Relaxed structures from a DFT study of SiH4 adsorbed on 4H-SiC(0001), with one H on each top Si atom

They can include metastable forms and reference structures, such as a clean host or a free molecule. Learned potentials proposed many of the starting structures, and made any amorphous part.

A slab (C48H28Si49), relaxed in r2SCAN+rVV10 with the first 36 atoms held:
125
Lattice="10.6518 0 0 -5.3259 9.2248 0 0 0 28" pbc="T T F"
H 0 0 5
H 5.326 0 5
H 2.663 1.537 5
H 7.989 1.537 5
H 0 3.075 5
H 5.326 3.075 5
H -2.663 4.612 5
H 2.663 4.612 5
H 0 6.15 5
H 5.326 6.15 5
H -2.663 7.687 5
H 2.663 7.687 5
C 0 0 6.098
C 5.326 0 6.098
C 2.663 1.537 6.098
C 7.989 1.537 6.098
C 0 3.075 6.098
C 5.326 3.075 6.098
C -2.663 4.612 6.098
C 2.663 4.612 6.098
C 0 6.15 6.098
C 5.326 6.15 6.098
C -2.663 7.687 6.098
C 2.663 7.687 6.098
Si 3.551 0 6.729
Si 8.877 0 6.729
Si 0.888 1.537 6.729
Si 6.213 1.537 6.729
Si -1.775 3.075 6.729
Si 3.551 3.075 6.729
Si 0.888 4.612 6.729
Si 6.213 4.612 6.729
Si -1.775 6.15 6.729
Si 3.551 6.15 6.729
Si -4.438 7.687 6.729
Si 0.888 7.687 6.729
C 3.551 0 8.617
C 8.877 0 8.617
C 0.888 1.537 8.617
C 6.214 1.537 8.617
C -1.775 3.075 8.617
C 3.551 3.075 8.617
C 0.888 4.612 8.617
C 6.214 4.612 8.617
C -1.775 6.15 8.617
C 3.551 6.15 8.617
C -4.438 7.687 8.617
C 0.888 7.687 8.617
Si 0 0 9.246
Si 5.326 0 9.246
Si 2.663 1.537 9.246
Si 7.989 1.537 9.246
Si 0 3.075 9.246
Si 5.326 3.075 9.246
Si -2.663 4.612 9.246
Si 2.663 4.612 9.246
Si 0 6.15 9.246
Si 5.326 6.15 9.246
Si -2.663 7.687 9.246
Si 2.663 7.687 9.246
C 0 0 11.13
C 5.326 0 11.129
C 2.663 1.537 11.129
C 7.989 1.537 11.129
C 0 3.075 11.13
C 5.326 3.075 11.129
C -2.663 4.612 11.129
C 2.663 4.612 11.13
C 0 6.149 11.129
C 5.326 6.15 11.13
C -2.663 7.687 11.13
C 2.663 7.687 11.129
Si 1.775 0 11.764
Si 7.101 0 11.763
Si -0.887 1.537 11.764
Si 4.438 1.537 11.763
Si 1.775 3.075 11.764
Si 7.101 3.075 11.763
Si -0.888 4.612 11.764
Si 4.438 4.612 11.764
Si -3.55 6.15 11.764
Si 1.775 6.15 11.764
Si -0.888 7.687 11.764
Si 4.438 7.687 11.764
C 1.775 0 13.657
C 7.101 0 13.655
C -0.887 1.537 13.656
C 4.438 1.537 13.655
C 1.775 3.075 13.657
C 7.101 3.075 13.655
C -0.888 4.612 13.657
C 4.438 4.612 13.656
C -3.551 6.149 13.657
C 1.776 6.15 13.657
C -0.888 7.687 13.656
C 4.438 7.687 13.657
Si 0 0 14.273
Si 5.326 0 14.271
Si 2.663 1.537 14.273
Si 7.989 1.537 14.271
Si 0 3.075 14.273
Si 5.326 3.074 14.271
Si -2.663 4.612 14.273
Si 2.663 4.612 14.273
Si 0 6.15 14.273
Si 5.326 6.149 14.273
Si -2.663 7.687 14.273
Si 2.663 7.687 14.273
H -0.001 0 15.764
H 5.326 -0.001 15.761
H 2.666 1.537 15.764
H 7.988 1.537 15.761
H -0.001 3.074 15.764
H 5.327 3.074 15.761
H 2.664 4.612 15.764
H 7.988 4.61 15.764
H 5.326 6.148 15.764
H 0 6.151 15.764
H -2.662 7.688 15.764
H 2.662 7.689 15.764
H 6.9 0.3 18.16
H 4.799 1.5 18.161
H 6.888 2.719 18.183
Si 6.193 1.501 18.663
H 6.186 1.488 20.145
